Relaxed crystal structures

GdCu (Pnma), relaxed in r2SCAN:
{"group": "Pnma", "cell": {"a": 7.018, "b": 4.283, "c": 5.879}, "sites": [["Gd", "4c", 0.1721, 0.25, 0.137], ["Cu", "4c", 0.0376, 0.25, 0.6158]]}

Gd2Cu3 (I4/mmm), relaxed in r2SCAN:
{"group": "I4/mmm", "cell": {"a": 3.437, "c": 16.183}, "sites": [["Gd", "4e", 0, 0, 0.3914], ["Cu", "2a", 0, 0, 0], ["Cu", "4e", 0, 0, 0.2167]]}

Gd2Cu3 (Cmce), relaxed in r2SCAN:
{"group": "Cmce", "cell": {"a": 5.19, "b": 9.498, "c": 7.807}, "sites": [["Gd", "8f", 0, 0.1618, 0.3993], ["Cu", "4a", 0, 0, 0], ["Cu", "8e", 0.25, 0.4099, 0.25]]}

GdCu (Cmcm), relaxed in r2SCAN:
{"group": "Cmcm", "cell": {"a": 3.854, "b": 10.311, "c": 4.427}, "sites": [["Gd", "4c", 0, 0.1442, 0.25], ["Cu", "4c", 0, 0.4369, 0.25]]}
